Relaxed point defects in CdTe (Pnnm)

Each is one defect in a periodic cell, named by the atoms that it adds and removes. Nearby atoms may have rearranged, and its site needn't be the most stable one. Unless it was free, the lattice is the bulk crystal's, which may come from another functional.

Sb in place of one Te atom (Cd24SbTe23, charge +1), loosely relaxed in r2SCAN+rVV10:
48
Lattice="7.9442 -7.4001 0 7.9442 7.4001 0 0 0 13.862" pbc="T T T"
Te 7.249 -5.005 0.002
Sb 8.645 -2.45 0.002
Cd 1.808 0.822 0.005
Te 6.8 1.878 0.002
Cd 9.567 1.87 0.007
Te 9.02 5.49 0
Cd 10.052 -3.016 2.324
Te 12.765 -1.819 2.344
Te 4.908 -1.734 2.324
Te 11.037 1.791 2.339
Cd 5.771 -4.401 2.386
Te 3.018 1.704 2.377
Cd 5.661 2.864 2.444
Cd 10.216 4.529 2.456
Te 7.002 -5.532 4.626
Te 8.881 -1.907 4.625
Cd 14.073 -0.802 4.631
Cd 9.723 0.774 4.642
Cd 6.177 -0.809 4.66
Cd 1.764 0.732 4.694
Te 7.028 1.879 4.657
Te 8.818 5.465 4.665
Cd 5.759 -4.512 6.935
Cd 10.101 -2.912 6.931
Te 4.893 -1.833 6.929
Te 12.822 -1.807 6.93
Te 3.035 1.811 6.937
Te 10.993 1.777 6.937
Cd 5.748 2.923 6.93
Cd 10.135 4.452 6.932
Te 7.008 -5.526 9.243
Te 8.883 -1.902 9.236
Cd 6.178 -0.808 9.196
Cd 14.078 -0.798 9.224
Cd 1.768 0.736 9.183
Cd 9.719 0.78 9.232
Te 7.023 1.884 9.208
Te 8.822 5.469 9.199
Cd 5.661 2.872 11.423
Cd 10.217 4.528 11.408
Cd 5.768 -4.403 11.481
Cd 10.052 -3.009 11.54
Te 12.765 -1.811 11.51
Te 4.91 -1.735 11.531
Te 3.019 1.71 11.499
Te 11.034 1.791 11.535
Cd 6.303 -0.909 13.859
Cd 6.243 5.662 13.858

Sb in place of one Te atom (Cd48SbTe47, charge -1), relaxed in r2SCAN+rVV10:
96
Lattice="-15.8884 0 0 -7.9442 0 13.862 -7.9442 14.8003 0" pbc="T T T"
Cd -14.1 0.838 0
Cd -6.187 0.844 0.001
Te -8.934 1.86 -0.001
Sb -14.951 5.417 0
Te -6.984 5.496 0
Cd -9.728 6.529 -0.001
Cd -14.044 7.998 0.001
Cd -6.198 8.205 0
Te -8.933 9.243 -0.001
Te -14.922 12.94 0
Te -6.967 12.932 -0.001
Cd -17.666 13.952 -0.001
Cd -9.711 13.964 -0.001
Cd -13.767 4.458 2.246
Te -12.869 1.77 2.334
Te -4.926 1.817 2.304
Cd -18.073 2.906 2.294
Cd -10.17 2.864 2.312
Cd -5.715 4.525 2.308
Te -18.9 5.585 2.302
Te -10.983 5.554 2.311
Te -20.843 9.213 2.306
Te -12.902 9.222 2.292
Cd -18.086 10.229 2.266
Cd -10.179 10.224 2.319
Cd -21.625 11.92 2.305
Cd -13.69 11.915 2.3
Te -18.884 12.938 2.313
Te -10.94 12.948 2.306
Cd -14.131 0.803 4.63
Cd -6.181 0.827 4.606
Te -16.861 1.859 4.606
Te -8.921 1.852 4.619
Te -14.894 5.49 4.625
Te -6.976 5.508 4.611
Cd -17.614 6.515 4.616
Cd -9.71 6.536 4.595
Cd -22.073 8.213 4.62
Cd -14.12 8.198 4.593
Te -16.86 9.241 4.601
Te -8.918 9.247 4.629
Te -22.868 12.899 4.627
Te -14.912 12.921 4.618
Cd -17.652 13.947 4.62
Cd -25.6 13.955 4.614
Te -12.891 1.808 6.936
Te -4.947 1.809 6.924
Cd -18.097 2.849 6.923
Cd -10.153 2.849 6.937
Cd -21.617 4.52 6.917
Cd -13.672 4.519 6.941
Te -18.882 5.553 6.932
Te -10.938 5.554 6.926
Te -20.841 9.201 6.939
Te -12.897 9.2 6.923
Cd -18.101 10.224 6.911
Cd -10.157 10.224 6.95
Cd -21.623 11.906 6.937
Cd -13.679 11.905 6.924
Te -18.884 12.941 6.932
Te -10.939 12.941 6.928
Cd -6.187 0.804 9.231
Te -16.866 1.853 9.24
Te -22.837 5.491 9.234
Te -14.922 5.502 9.248
Cd -9.67 6.515 9.242
Cd -14.13 8.209 9.242
Te -16.863 9.247 9.232
Te -22.857 12.921 9.244
Te -14.924 12.9 9.233
Cd -25.596 13.947 9.239
Cd -17.657 13.954 9.246
Cd -14.126 0.826 9.254
Te -8.919 1.858 9.253
Cd -17.656 6.536 9.263
Cd -22.065 8.198 9.269
Te -24.804 9.241 9.259
Te -20.814 1.771 11.527
Cd -18.115 2.864 11.548
Cd -18.125 10.223 11.543
Te -26.829 12.939 11.547
Te -12.873 1.816 11.556
Cd -10.132 2.905 11.566
Cd -21.711 4.46 11.614
Cd -13.661 4.524 11.552
Te -18.928 5.555 11.55
Te -10.957 5.585 11.557
Te -20.847 9.222 11.571
Te -12.9 9.213 11.554
Cd -26.032 10.23 11.593
Cd -21.635 11.915 11.561
Cd -13.681 11.92 11.554
Te -18.885 12.948 11.555
Te -24.793 1.859 13.861
Cd -25.458 6.484 13.859
Te -24.756 9.252 13.859

Sb in place of one Te atom (Cd48SbTe47, atomic moments summing to 0.6 μB), relaxed in r2SCAN+rVV10:
96
Lattice="-15.8884 0 0 -7.9442 0 13.862 -7.9442 14.8003 0" pbc="T T T"
Cd -6.19 0.845 0
Cd -14.071 0.855 0
Te -8.925 1.884 -0.001
Sb -15.015 5.413 0
Te -6.971 5.528 0.001
Cd -9.707 6.552 0.001
Cd -14.159 8.208 0
Cd -6.168 8.226 -0.001
Te -16.867 9.241 -0.001
Te -8.911 9.261 -0.001
Te -14.92 12.933 0.001
Te -6.958 12.963 0
Cd -17.655 13.985 0
Cd -9.664 14.022 -0.001
Te -4.932 1.831 2.301
Te -12.884 1.857 2.326
Cd -18.101 2.917 2.311
Cd -10.156 2.879 2.321
Cd -5.74 4.53 2.314
Cd -13.703 4.584 2.256
Te -18.919 5.604 2.327
Te -10.945 5.581 2.316
Te -20.836 9.249 2.306
Te -12.887 9.215 2.297
Cd -18.089 10.245 2.314
Cd -10.148 10.269 2.3
Cd -13.67 11.933 2.297
Cd -21.615 11.956 2.317
Te -18.87 12.958 2.307
Te -10.93 12.985 2.287
Cd -6.171 0.842 4.613
Cd -14.128 0.86 4.626
Te -16.87 1.878 4.606
Te -8.908 1.869 4.621
Te -14.88 5.527 4.637
Te -6.982 5.536 4.615
Cd -17.605 6.538 4.622
Cd -9.705 6.58 4.617
Cd -22.069 8.237 4.615
Cd -14.113 8.234 4.629
Te -16.85 9.26 4.623
Te -8.917 9.288 4.619
Te -14.896 12.931 4.614
Te -22.859 12.952 4.623
Cd -25.598 13.972 4.615
Cd -17.633 13.964 4.613
Te -20.826 1.84 6.922
Te -12.882 1.84 6.938
Cd -18.088 2.871 6.928
Cd -10.144 2.871 6.932
Cd -21.607 4.546 6.907
Te -18.874 5.576 6.931
Te -10.93 5.576 6.931
Te -20.827 9.241 6.921
Te -12.883 9.241 6.939
Cd -18.092 10.272 6.923
Cd -10.149 10.274 6.94
Cd -21.615 11.945 6.925
Cd -13.67 11.945 6.936
Te -26.822 12.983 6.935
Te -18.879 12.981 6.926
Cd -13.663 4.546 6.955
Cd -14.116 0.842 9.248
Cd -6.184 0.86 9.235
Te -16.852 1.869 9.238
Te -22.824 5.528 9.225
Te -14.925 5.536 9.248
Cd -9.661 6.538 9.239
Cd -17.65 6.575 9.245
Cd -22.057 8.235 9.233
Cd -14.125 8.237 9.247
Te -24.794 9.26 9.24
Te -16.863 9.282 9.243
Te -22.841 12.93 9.248
Te -14.915 12.95 9.239
Cd -25.578 13.964 9.249
Cd -17.654 13.972 9.244
Te -8.926 1.878 9.254
Te -20.829 1.857 11.535
Cd -18.1 2.878 11.541
Cd -13.685 4.529 11.549
Te -18.889 5.58 11.548
Te -10.977 5.604 11.535
Cd -26.033 10.244 11.548
Cd -13.671 11.956 11.545
Te -12.876 1.83 11.56
Cd -10.158 2.917 11.55
Cd -21.646 4.585 11.604
Te -20.833 9.217 11.563
Te -12.891 9.249 11.554
Cd -18.093 10.269 11.561
Cd -21.615 11.935 11.564
Te -26.813 12.959 11.556
Te -18.875 12.986 11.574
Te -24.752 1.969 13.861
Cd -25.54 6.476 13.861
